Relaxed point defects in Ac3N2 (R-3m)

Each is one defect in a periodic cell, named by the atoms that it adds and removes. Nearby atoms may have rearranged, and its site needn't be the most stable one. Unless it was free, the lattice is the bulk crystal's, which may come from another functional.

One N vacancy (Ac30N19), relaxed in r2SCAN+rVV10:
49
Lattice="-9.6095 3.3288 0 -3.8438 -4.4384 -10.0895 -9.6095 -9.9865 0" pbc="T T T"
Ac -19.218 -11.094 -10.081
Ac -15.372 -11.091 -10.078
Ac -13.447 -7.775 -10.08
Ac -11.527 -4.447 -10.066
Ac -3.852 -4.442 -10.082
N -13.459 -12.219 -8.383
N -19.258 -8.926 -8.373
N -15.371 -8.94 -8.383
N -11.558 -8.897 -8.379
N -13.391 -5.54 -8.369
N -9.617 -5.493 -8.384
N -5.734 -5.498 -8.381
N -11.549 -2.213 -8.374
N -7.69 -2.195 -8.371
Ac -9.72 -10.058 -6.984
Ac -17.304 -9.95 -7.013
Ac -13.45 -9.996 -7.001
Ac -15.233 -6.734 -6.991
Ac -11.489 -6.687 -7.01
Ac -7.684 -6.518 -6.993
Ac -13.477 -3.354 -7.021
Ac -9.607 -3.31 -7.018
Ac -5.777 -3.312 -7.014
Ac -11.552 -0.017 -7.011
Ac -17.3 -7.785 -3.051
Ac -13.446 -7.751 -3.084
Ac -9.609 -7.77 -3.064
Ac -15.383 -4.43 -3.068
Ac -11.52 -4.422 -3.067
Ac -7.696 -4.445 -3.093
Ac -5.766 -1.097 -3.07
Ac -1.932 -1.115 -3.103
Ac -13.456 -1.109 -3.027
Ac -9.593 -1.128 -3.048
N -11.528 -8.894 -1.763
N -17.285 -5.565 -1.756
N -15.357 -8.861 -1.749
N -13.452 -5.511 -1.695
N -9.607 -5.547 -1.742
N -5.779 -5.544 -1.721
N -11.534 -2.217 -1.709
N -7.645 -2.244 -1.684
N -3.842 -2.217 -1.713
N -9.655 1.095 -1.693
Ac -7.689 -6.656 0.001
Ac -13.452 -3.39 -0.001
Ac -5.82 -3.298 -0.007
Ac -11.48 0.03 -0.009
Ac -3.841 0.001 -0.013
